Relaxed structures: In0.3125Al0.3125Ga0.375As0.5Sb0.5/In0.875Al0.125As on InAs(001)

Each layer is strained to the substrate's lattice, and an alloy is one quasirandom cell.

Bulk In0.3125Al0.3125Ga0.375As0.5Sb0.5, strained in its (001) plane (5 Al, 8 As, 6 Ga, 5 In and 8 Sb atoms), relaxed in r2SCAN+rVV10:
32
Lattice="8.6069 0 0 0 8.6069 0 0 0 11.9028" pbc="T T T"
In 4.234 4.297 0.577
Ga 4.311 0.003 0.663
Al 0.094 4.426 0.679
Ga 8.595 8.541 0.749
As 2.189 8.578 1.985
As 6.409 0.038 2.071
As 2.092 4.35 2.088
Sb 6.517 4.24 2.2
In 2.154 2.121 3.495
Ga 6.434 1.984 3.606
In 2.248 6.502 3.609
In 6.339 6.59 3.728
Sb 8.552 1.999 5.169
Sb 4.345 2.121 5.227
As 4.254 6.498 5.324
Sb 0.031 6.572 5.271
Al 4.304 4.415 6.662
In 8.588 4.258 6.775
Ga 4.216 8.527 6.761
Ga 0.115 0.009 6.872
As 2.188 8.578 8.25
Sb 6.448 8.577 8.247
Sb 2.266 4.315 8.352
Sb 6.327 4.335 8.372
Al 2.27 1.994 9.679
Ga 6.344 2.106 9.77
Al 2.162 6.595 9.781
Al 6.462 6.501 9.894
As 4.277 2.01 11.118
As 4.292 6.595 11.125
Sb 0.021 2.136 11.157
As 0.025 6.507 11.19

A superlattice of the two layers (9 Al, 36 As, 9 Ga, 30 In and 12 Sb atoms), relaxed in r2SCAN:
96
Lattice="8.6069 0 0 0 8.6069 0 0 0 35.7724" pbc="T T T"
Ga 0 0.004 0.713
Ga 4.313 0.024 0.679
Al 0.076 4.304 0.703
In 4.267 4.281 0.686
As 2.181 8.595 1.98
As 6.427 0.067 2.064
As 2.076 4.324 2.109
Sb 6.547 4.211 2.274
In 2.158 2.115 3.522
In 2.213 6.501 3.592
Ga 6.436 1.962 3.652
In 6.363 6.608 3.716
Sb 8.558 1.989 5.192
Sb 4.344 2.112 5.249
As 4.25 6.498 5.285
Sb 0.029 6.572 5.288
Al 4.306 4.425 6.65
Ga 4.213 8.508 6.75
In 8.585 4.254 6.783
Ga 0.119 0.006 6.883
As 2.193 8.573 8.237
Sb 6.443 8.57 8.234
Sb 2.272 4.318 8.344
Sb 6.32 4.337 8.37
Al 2.272 1.987 9.659
Ga 6.335 2.096 9.756
Al 2.163 6.603 9.764
Al 6.458 6.508 9.883
As 4.269 1.996 11.1
Sb 0.022 2.124 11.132
As 4.285 6.613 11.101
As 0.029 6.522 11.16
In 4.216 4.302 12.416
Al 0.105 4.433 12.517
Ga 4.305 0.002 12.57
Ga 8.595 8.538 12.651
As 2.088 4.355 13.933
As 2.188 8.57 13.905
As 6.403 0.031 13.981
Sb 6.514 4.255 13.984
Ga 6.432 2.048 15.424
In 2.146 2.15 15.368
In 2.258 6.466 15.508
In 6.322 6.532 15.593
Sb 8.518 2.104 16.997
Sb 4.367 2.238 17.045
Sb 0.014 6.499 17.123
As 4.266 6.369 17.221
In 8.583 4.269 18.727
Al 4.309 4.367 18.673
In 4.284 8.57 18.67
In 0.007 0.037 18.825
As 2.258 4.278 20.109
As 6.33 4.313 20.128
As 6.41 0.002 20.23
As 2.186 0.028 20.261
In 6.408 2.179 21.695
In 2.166 6.42 21.673
In 6.432 6.437 21.696
In 2.194 2.192 21.752
As 8.58 2.165 23.205
As 0 6.444 23.178
As 4.295 6.452 23.212
As 4.327 2.16 23.287
In 4.329 4.335 24.749
In 8.578 4.32 24.723
In 4.324 8.579 24.748
In 8.581 8.592 24.727
As 2.156 0.003 26.226
As 2.147 4.305 26.192
As 6.458 4.409 26.289
As 6.445 8.503 26.318
In 2.182 2.174 27.714
In 6.433 2.172 27.709
In 2.178 6.437 27.711
Al 6.438 6.433 27.709
As 8.506 6.437 29.063
As 0.003 2.166 29.165
As 4.413 6.35 29.173
As 4.31 2.256 29.273
Al 4.327 4.327 30.646
In 8.595 4.332 30.643
In 4.338 8.582 30.633
In 8.583 8.574 30.579
As 2.255 4.336 32.045
As 6.488 0 32.135
As 6.362 4.308 32.078
As 2.132 8.574 32.062
In 2.141 2.137 33.537
In 6.48 2.162 33.617
In 6.468 6.449 33.617
In 2.154 6.469 33.621
As 4.287 2.051 35.051
As 4.318 6.555 35.113
As 0.033 2.166 35.154
As 0 6.445 35.175
